Relaxed structures from a DFT study of these cases:
- MoOF4 adsorbed on a full inhibitor layer of acetylacetone (enol) (bound by Hacac + OH* → C5H7O2* + H2O; 3.6 per nm²) on amorphous Al2O3 with 7.2 OH per nm²
- the reaction MoOF4 → MoOF3* + F* at a full inhibitor layer of acetylacetone (enol) (bound by Hacac + OH* → C5H7O2* + H2O; 3.6 per nm²) on amorphous Al2O3 with 7.2 OH per nm²
- the reaction O-H* + MoOF4 → O-MoOF3* + HF at a full inhibitor layer of acetylacetone (enol) (bound by Hacac + OH* → C5H7O2* + H2O; 3.6 per nm²) on amorphous Al2O3 with 7.2 OH per nm²
- the reaction [C5H7O2]* + MoOF4 → F* + [C5H7O2]MoOF3* at a full inhibitor layer of acetylacetone (enol) (bound by Hacac + OH* → C5H7O2* + H2O; 3.6 per nm²) on amorphous Al2O3 with 7.2 OH per nm²
- MoOF4 adsorbed on a full inhibitor layer of acetylacetone (enol) (bound by Hacac + OH* → C5H7O2* + H2O; 3.6 per nm²), less one molecule per cell, on amorphous Al2O3 with 7.2 OH per nm²
- the reaction MoOF4 → MoOF3* + F* at a full inhibitor layer of acetylacetone (enol) (bound by Hacac + OH* → C5H7O2* + H2O; 3.6 per nm²), less one molecule per cell, on amorphous Al2O3 with 7.2 OH per nm²
- the reaction O-H* + MoOF4 → O-MoOF3* + HF at a full inhibitor layer of acetylacetone (enol) (bound by Hacac + OH* → C5H7O2* + H2O; 3.6 per nm²), less one molecule per cell, on amorphous Al2O3 with 7.2 OH per nm²
- the reaction [C5H7O2]* + MoOF4 → F* + [C5H7O2]MoOF3* at a full inhibitor layer of acetylacetone (enol) (bound by Hacac + OH* → C5H7O2* + H2O; 3.6 per nm²), less one molecule per cell, on amorphous Al2O3 with 7.2 OH per nm²

They can include metastable forms and reference structures, such as a clean host or a free molecule. Learned potentials proposed many of the starting structures, and made any amorphous part.

A slab (Al36C15F3H31MoO65), relaxed in r2SCAN+rVV10 with the first 52 atoms held:
151
Lattice="10.3634 0 0 -0.0736 10.699 0 0 0 30" pbc="T T F"
H 0.559 4.656 6
H 9.607 0.713 6.199
H 5.632 10.403 6.731
O 0.467 5.129 6.829
O 9.748 10.666 6.761
H 9.216 6.821 7.071
O 5.081 10.394 7.52
H 5.85 3.325 7.611
H 1.074 0.032 7.696
O 8.667 6.339 7.703
O 9.895 2.857 7.856
O 7.309 9.059 7.923
O 7.394 1.112 8.008
O 5.21 2.731 8.013
O 2.407 3.369 8.13
Al 9.449 4.684 8.081
Al 1.776 5.05 8.104
O 2.843 6.349 8.106
Al 8.641 10.293 8.097
O 1.708 0.529 8.281
Al 1.059 2.227 8.485
Al 5.694 1.061 8.626
O 7.882 4.029 8.639
O 9.609 8.793 8.656
Al 8.473 2.212 8.85
Al 5.698 9.097 8.78
Al 8.071 7.672 8.858
O 3.776 9.044 9.201
Al 3.864 3.176 9.336
O 0.419 4.942 9.326
O 9.387 0.712 9.424
Al 3.141 7.388 9.432
O 4.031 1.361 9.509
O 6.329 7.542 9.528
Al 2.936 10.63 9.5
O 5.972 10.427 9.972
Al 6.879 4.149 10.114
O 0.801 2.328 10.245
O 5.134 4.168 10.174
Al 10.305 8.272 10.16
O 1.593 7.613 10.329
O 9.011 7.104 10.36
O 7.605 2.534 10.503
O 2.728 4.054 10.619
Al 0.226 0.58 10.739
O 4.096 6.629 10.674
Al 0.954 4.024 10.781
O 1.936 10.629 10.955
O 7.274 5.504 11.122
Al 5.875 6.843 11.183
O 9.971 9.604 11.252
Al 4.009 4.947 11.604
Al 5.907 10.104 11.64
Al 8.878 5.951 11.724
O 10.035 4.585 11.914
Al 8.027 1.83 12.085
Al 2.001 7.264 12.066
O 9.712 1.254 12.232
O 6.44 8.446 12.211
O 4.394 10.471 12.51
O 6.835 0.615 12.567
O 2.503 5.656 12.554
O 5.225 5.993 12.619
O 0.284 7.423 12.636
O 4.566 3.528 12.719
Al 2.543 10.404 12.676
Al 10.09 9.115 12.894
O 2.727 8.548 13.053
O 7.73 3.167 13.17
O 2.358 1.364 13.385
O 8.633 5.939 13.58
O 0.843 10.223 13.581
Al 0.324 1.196 13.778
Al 3.53 2.574 13.8
Al 6.068 3.273 13.753
Al 9.613 4.342 13.779
Al 7.136 8.452 13.91
Al 5.407 0.213 13.995
O 0.372 2.963 14.016
O 8.893 8.538 14.033
Al 2.319 5.33 14.283
Al 5.189 6.107 14.324
Al 10.012 7.007 14.409
O 5.067 1.864 14.469
H 1.213 3.246 14.483
O 0.608 5.515 14.498
O 6.698 9.974 14.724
O 2.739 3.754 14.785
O 6.055 4.648 14.843
O 3.529 6.586 14.864
O 6.55 7.104 14.85
Al 2.896 8.304 14.878
O 4.022 9.809 14.986
O 9.399 1.01 15.113
O 1.047 8.096 15.191
O 8.777 4.165 15.421
Al 7.579 5.557 15.359
H 0.662 8.89 15.589
Al 7.891 0.141 15.821
O 7.355 1.897 15.872
H 4.248 9.899 15.922
Al 9.091 2.569 16.087
O 9.111 6.638 16.089
H 6.64 2.123 16.473
O 0.535 2.625 16.607
O 3.09 8.386 16.837
H 0.982 5.112 16.864
H 1.283 6.836 16.918
O 8.923 9.821 16.872
H 2.909 1.544 17.06
O 6.852 5.536 17.093
H 3.01 3.28 17.195
C 9.619 6.207 17.231
O 6.464 10.696 17.223
C 0.719 6.037 17.386
F 5.545 7.978 17.578
C 2.612 2.39 17.689
C 1.122 2.467 17.726
O 8.656 2.538 17.931
O 3.754 5.912 17.956
H 0.368 8.534 18.029
C 8.903 9.625 18.146
C 7.449 5.589 18.201
Mo 3.836 7.562 18.22
C 8.825 5.849 18.297
H 0.984 5.94 18.435
C 6.621 10.425 18.451
H 3.041 2.277 18.683
C 10.188 9.156 18.735
C 0.422 2.376 18.933
H 0.452 10.033 18.93
H 4.533 10.552 18.87
C 9.394 2.438 18.971
C 7.81 9.891 18.961
H 5.835 4.644 19.222
H 9.321 5.65 19.238
F 2.346 7.876 19.325
C 5.557 0.075 19.36
C 6.654 5.33 19.436
H 5.576 1.158 19.521
H 10.054 8.62 19.673
H 6.219 6.277 19.77
H 0.969 2.267 19.859
F 4.721 7.914 19.877
H 7.88 9.67 20.016
H 7.619 2.485 20.159
H 7.28 4.953 20.243
C 8.692 2.379 20.296
H 5.533 10.263 20.317
H 8.899 1.423 20.782
H 9.06 3.165 20.959

A slab (Al36C15H32O64), relaxed in r2SCAN+rVV10 with the first 52 atoms held:
147
Lattice="10.3634 0 0 -0.0736 10.699 0 0 0 30" pbc="T T F"
H 0.559 4.656 6
H 9.607 0.713 6.199
H 5.632 10.403 6.731
O 0.467 5.129 6.829
O 9.748 10.666 6.761
H 9.216 6.821 7.071
O 5.081 10.394 7.52
H 5.85 3.325 7.611
H 1.074 0.032 7.696
O 8.667 6.339 7.703
O 9.895 2.857 7.856
O 7.309 9.059 7.923
O 7.394 1.112 8.008
O 5.21 2.731 8.013
O 2.407 3.369 8.13
Al 9.449 4.684 8.081
Al 1.776 5.05 8.104
O 2.843 6.349 8.106
Al 8.641 10.293 8.097
O 1.708 0.529 8.281
Al 1.059 2.227 8.485
Al 5.694 1.061 8.626
O 7.882 4.029 8.639
O 9.609 8.793 8.656
Al 8.473 2.212 8.85
Al 5.698 9.097 8.78
Al 8.071 7.672 8.858
O 3.776 9.044 9.201
Al 3.864 3.176 9.336
O 0.419 4.942 9.326
O 9.387 0.712 9.424
Al 3.141 7.388 9.432
O 4.031 1.361 9.509
O 6.329 7.542 9.528
Al 2.936 10.63 9.5
O 5.972 10.427 9.972
Al 6.879 4.149 10.114
O 0.801 2.328 10.245
O 5.134 4.168 10.174
Al 10.305 8.272 10.16
O 1.593 7.613 10.329
O 9.011 7.104 10.36
O 7.605 2.534 10.503
O 2.728 4.054 10.619
Al 0.226 0.58 10.739
O 4.096 6.629 10.674
Al 0.954 4.024 10.781
O 1.936 10.629 10.955
O 7.274 5.504 11.122
Al 5.875 6.843 11.183
O 9.971 9.604 11.252
Al 4.009 4.947 11.604
Al 5.901 10.114 11.639
Al 8.885 5.951 11.721
O 10.024 4.573 11.916
Al 8.028 1.83 12.084
Al 2.003 7.264 12.069
O 9.713 1.264 12.225
O 6.43 8.445 12.193
O 4.392 10.483 12.499
O 6.834 0.624 12.557
O 2.496 5.649 12.552
O 5.228 5.988 12.619
O 0.266 7.399 12.615
O 4.557 3.532 12.722
Al 2.547 10.396 12.686
Al 10.098 9.104 12.894
O 2.717 8.54 13.068
O 7.735 3.165 13.189
O 2.355 1.368 13.379
O 8.616 5.921 13.593
O 0.836 10.226 13.578
Al 6.059 3.289 13.742
Al 0.32 1.195 13.767
Al 3.53 2.567 13.804
Al 9.583 4.311 13.779
Al 7.127 8.45 13.877
Al 5.394 0.212 14.006
O 0.359 2.954 14.032
O 8.882 8.524 14.016
Al 2.306 5.319 14.279
Al 5.17 6.114 14.323
Al 10.013 6.989 14.387
O 5.09 1.881 14.47
H 1.204 3.241 14.488
O 0.59 5.485 14.498
O 6.717 9.972 14.692
O 2.732 3.743 14.798
O 6.538 7.116 14.84
O 6.048 4.655 14.85
O 3.516 6.556 14.872
Al 2.895 8.314 14.933
O 4.016 9.882 14.941
O 9.356 1.019 15.073
O 1.001 8.066 15.139
Al 7.572 5.565 15.332
O 8.74 4.143 15.443
H 0.633 8.819 15.622
Al 7.946 0.058 15.809
H 4.173 9.881 15.901
O 7.361 1.771 16.059
Al 9.057 2.546 16.108
O 9.118 6.636 16.086
O 0.516 2.51 16.608
H 6.661 1.977 16.68
O 3.081 8.496 16.741
O 9.123 9.834 16.831
H 3.032 2.814 16.946
H 0.994 5.17 16.862
H 1.286 6.899 16.977
O 6.822 5.691 17.077
H 2.744 1.098 17.18
C 9.615 6.24 17.236
H 3.313 7.662 17.151
O 6.566 10.326 17.209
C 0.718 6.079 17.41
C 2.586 2.086 17.629
C 1.116 2.335 17.712
H 0.805 8.833 17.928
O 8.682 2.674 17.977
C 9.113 9.474 18.065
C 7.407 5.774 18.189
C 8.795 5.933 18.306
C 6.712 9.801 18.351
H 0.963 5.948 18.462
H 3.066 2.109 18.607
H 4.69 9.192 18.557
C 0.088 9.191 18.668
C 7.961 9.399 18.844
C 0.444 2.354 18.943
C 9.428 2.53 19.003
H 0.482 10.141 19.047
C 5.468 9.656 19.173
H 9.259 5.765 19.267
H 6.013 4.705 19.387
C 6.54 5.662 19.405
H 5.779 6.444 19.354
H 5.099 10.651 19.437
H 0.02 8.496 19.504
H 1.003 2.217 19.858
H 8.039 9.017 19.852
H 5.632 9.085 20.085
C 8.716 2.524 20.322
H 7.101 5.763 20.332
H 8.077 1.638 20.369
H 8.062 3.396 20.386
H 9.403 2.513 21.167

A slab (Al36C15F4H32MoO65), relaxed in r2SCAN+rVV10 with the first 52 atoms held:
153
Lattice="10.3634 0 0 -0.0736 10.699 0 0 0 30" pbc="T T F"
H 0.559 4.656 6
H 9.607 0.713 6.199
H 5.632 10.403 6.731
O 0.467 5.129 6.829
O 9.748 10.666 6.761
H 9.216 6.821 7.071
O 5.081 10.394 7.52
H 5.85 3.325 7.611
H 1.074 0.032 7.696
O 8.667 6.339 7.703
O 9.895 2.857 7.856
O 7.309 9.059 7.923
O 7.394 1.112 8.008
O 5.21 2.731 8.013
O 2.407 3.369 8.13
Al 9.449 4.684 8.081
Al 1.776 5.05 8.104
O 2.843 6.349 8.106
Al 8.641 10.293 8.097
O 1.708 0.529 8.281
Al 1.059 2.227 8.485
Al 5.694 1.061 8.626
O 7.882 4.029 8.639
O 9.609 8.793 8.656
Al 8.473 2.212 8.85
Al 5.698 9.097 8.78
Al 8.071 7.672 8.858
O 3.776 9.044 9.201
Al 3.864 3.176 9.336
O 0.419 4.942 9.326
O 9.387 0.712 9.424
Al 3.141 7.388 9.432
O 4.031 1.361 9.509
O 6.329 7.542 9.528
Al 2.936 10.63 9.5
O 5.972 10.427 9.972
Al 6.879 4.149 10.114
O 0.801 2.328 10.245
O 5.134 4.168 10.174
Al 10.305 8.272 10.16
O 1.593 7.613 10.329
O 9.011 7.104 10.36
O 7.605 2.534 10.503
O 2.728 4.054 10.619
Al 0.226 0.58 10.739
O 4.096 6.629 10.674
Al 0.954 4.024 10.781
O 1.936 10.629 10.955
O 7.274 5.504 11.122
Al 5.875 6.843 11.183
O 9.971 9.604 11.252
Al 4.009 4.947 11.604
Al 8.879 5.96 11.723
Al 5.91 10.137 11.659
O 10.019 4.581 11.907
Al 8.045 1.827 12.08
Al 1.978 7.246 12.053
O 9.729 1.26 12.229
O 6.418 8.452 12.214
O 2.493 5.645 12.543
O 6.877 0.611 12.573
O 5.23 5.998 12.62
O 0.246 7.395 12.604
O 4.395 10.458 12.553
O 4.595 3.525 12.732
Al 2.534 10.4 12.677
Al 10.086 9.105 12.893
O 2.704 8.531 13.029
O 7.769 3.175 13.177
O 2.355 1.369 13.372
O 8.585 5.928 13.591
O 0.845 10.218 13.565
Al 0.337 1.19 13.774
Al 3.532 2.573 13.793
Al 6.095 3.228 13.782
Al 9.561 4.3 13.755
Al 7.111 8.473 13.893
O 0.359 2.955 14.01
O 8.857 8.528 14
Al 5.305 0.156 14.104
Al 2.288 5.322 14.271
Al 5.16 6.072 14.318
Al 9.98 6.981 14.384
O 5.05 1.847 14.488
H 1.189 3.247 14.482
O 0.578 5.495 14.468
O 2.741 3.758 14.771
O 6.072 4.645 14.841
O 3.511 6.575 14.843
Al 2.829 8.286 14.843
O 6.652 9.959 14.777
O 6.49 7.139 14.902
O 3.893 9.823 15.039
O 9.413 0.996 15.11
O 0.97 8.085 15.106
O 8.789 4.155 15.435
Al 7.597 5.523 15.368
H 0.584 8.813 15.617
Al 7.917 0.137 15.824
O 7.365 1.917 15.817
H 3.945 10.024 16.003
Al 9.119 2.555 16.088
O 9.106 6.631 16.079
H 5.974 7.745 16.262
H 6.672 2.107 16.456
O 0.577 2.57 16.581
F 2.832 8.239 16.687
O 8.989 9.715 16.762
H 3.057 3.134 16.942
H 0.953 5.065 16.887
H 1.323 6.774 16.868
O 6.855 5.59 17.095
O 5.532 8.163 17.071
C 9.628 6.221 17.222
O 6.774 0.135 17.352
H 2.948 1.43 17.374
C 0.727 6.023 17.367
C 2.66 2.44 17.686
C 1.175 2.533 17.707
F 3.935 10.101 17.742
H 0.556 8.471 17.846
O 8.695 2.571 17.922
C 9.133 9.635 18.044
C 7.451 5.668 18.209
C 8.83 5.902 18.302
O 3.827 6.54 18.33
Mo 4.175 8.181 18.27
H 1.008 5.962 18.417
C 0.105 9.19 18.522
H 0.772 10.058 18.537
C 6.993 10.669 18.576
H 3.09 2.623 18.669
C 0.475 2.574 18.917
C 9.452 2.604 18.96
C 8.173 10.031 18.969
H 9.32 5.726 19.249
H 5.109 0.301 19.341
H 5.836 4.758 19.264
C 6.641 5.47 19.444
F 2.716 8.644 19.384
H 6.205 1.658 19.473
H 0.081 8.783 19.53
C 6.135 0.572 19.578
H 6.182 6.425 19.71
F 5.289 8.434 19.738
H 1.029 2.577 19.846
H 8.388 9.905 20.02
H 7.771 3.054 20.201
C 8.773 2.645 20.294
H 7.26 5.167 20.285
H 6.38 0.288 20.599
H 8.684 1.626 20.679
H 9.352 3.223 21.014

A slab (Al36C15F4H32MoO65), relaxed in r2SCAN+rVV10 with the first 52 atoms held:
153
Lattice="10.3634 0 0 -0.0736 10.699 0 0 0 30" pbc="T T F"
H 0.559 4.656 6
H 9.607 0.713 6.199
H 5.632 10.403 6.731
O 0.467 5.129 6.829
O 9.748 10.666 6.761
H 9.216 6.821 7.071
O 5.081 10.394 7.52
H 5.85 3.325 7.611
H 1.074 0.032 7.696
O 8.667 6.339 7.703
O 9.895 2.857 7.856
O 7.309 9.059 7.923
O 7.394 1.112 8.008
O 5.21 2.731 8.013
O 2.407 3.369 8.13
Al 9.449 4.684 8.081
Al 1.776 5.05 8.104
O 2.843 6.349 8.106
Al 8.641 10.293 8.097
O 1.708 0.529 8.281
Al 1.059 2.227 8.485
Al 5.694 1.061 8.626
O 7.882 4.029 8.639
O 9.609 8.793 8.656
Al 8.473 2.212 8.85
Al 5.698 9.097 8.78
Al 8.071 7.672 8.858
O 3.776 9.044 9.201
Al 3.864 3.176 9.336
O 0.419 4.942 9.326
O 9.387 0.712 9.424
Al 3.141 7.388 9.432
O 4.031 1.361 9.509
O 6.329 7.542 9.528
Al 2.936 10.63 9.5
O 5.972 10.427 9.972
Al 6.879 4.149 10.114
O 0.801 2.328 10.245
O 5.134 4.168 10.174
Al 10.305 8.272 10.16
O 1.593 7.613 10.329
O 9.011 7.104 10.36
O 7.605 2.534 10.503
O 2.728 4.054 10.619
Al 0.226 0.58 10.739
O 4.096 6.629 10.674
Al 0.954 4.024 10.781
O 1.936 10.629 10.955
O 7.274 5.504 11.122
Al 5.875 6.843 11.183
O 9.971 9.604 11.252
Al 4.009 4.947 11.604
Al 5.943 10.043 11.615
Al 8.902 5.951 11.735
O 10.033 4.555 11.927
Al 7.957 1.808 12.057
Al 1.98 7.25 12.06
O 9.609 1.253 12.205
O 6.463 8.42 12.225
O 4.442 10.366 12.445
O 6.828 0.562 12.58
O 2.505 5.65 12.564
O 5.243 5.954 12.625
O 0.242 7.354 12.586
O 4.586 3.519 12.676
Al 2.592 10.435 12.679
Al 10.17 9.1 12.914
O 2.591 8.59 13.046
O 7.751 3.206 13.102
O 2.682 1.323 13.378
Al 6.12 3.542 13.561
O 8.597 5.876 13.594
O 0.74 10.384 13.629
Al 3.578 2.644 13.827
Al 9.56 4.249 13.813
Al 5.424 0.147 13.938
Al 10.239 1.153 13.871
Al 7.152 8.521 13.945
O 0.355 2.847 14.036
O 8.89 8.515 13.961
Al 2.29 5.338 14.302
Al 5.148 6.196 14.334
O 5.305 1.95 14.423
Al 9.975 6.946 14.359
H 1.161 3.097 14.545
O 0.563 5.429 14.496
O 2.806 3.791 14.83
O 6.009 4.707 14.84
O 3.488 6.63 14.834
O 6.531 7.158 14.834
Al 2.814 8.36 14.914
O 3.986 9.896 14.851
O 6.695 10.019 14.851
O 8.961 1.173 15.13
O 0.933 8.075 15.053
H 5.715 1.987 15.343
O 8.61 4.059 15.43
Al 7.561 5.583 15.351
H 0.538 8.721 15.657
H 3.878 10.24 15.75
O 9.095 6.606 16.025
Al 7.86 0.075 16.148
Al 8.888 2.6 16.426
O 6.727 1.736 16.48
F 4.273 1.101 16.712
O 2.801 8.585 16.688
O 9.041 9.485 16.693
O 0.293 2.792 16.835
H 0.968 5.324 16.872
O 6.788 5.795 17.043
H 1.274 7.037 17.075
H 3.646 8.655 17.136
H 2.695 3.384 17.248
C 9.571 6.363 17.235
C 0.668 6.209 17.442
F 8.764 1.068 17.489
O 6.54 10.191 17.61
H 1.056 9.058 17.686
Mo 5.613 1.692 17.942
C 9.268 9.34 17.945
H 2.555 1.819 18.02
C 0.781 2.926 18.012
C 2.256 2.866 18.103
O 5.171 3.289 18.115
O 8.3 3.374 18.073
C 7.324 6.039 18.153
C 8.714 6.219 18.298
C 0.31 9.365 18.42
H 0.881 6.041 18.496
H 0.506 10.423 18.643
C 6.938 9.591 18.699
C 8.247 9.228 18.905
H 2.635 3.261 19.043
F 4.397 0.811 19.095
C 8.998 3.333 19.137
H 5.63 6.83 19.112
C 0.012 3.114 19.159
C 6.396 6.083 19.32
H 9.141 6.175 19.289
H 0.439 8.809 19.348
F 6.779 1.526 19.379
H 5.876 5.127 19.386
H 4.974 9.083 19.385
C 5.943 9.369 19.793
H 8.524 8.879 19.889
H 0.524 3.165 20.11
H 7.253 3.746 20.321
H 6.897 6.312 20.258
H 5.783 10.295 20.345
C 8.316 3.58 20.453
H 6.301 8.611 20.484
H 8.768 4.433 20.963
H 8.456 2.708 21.094
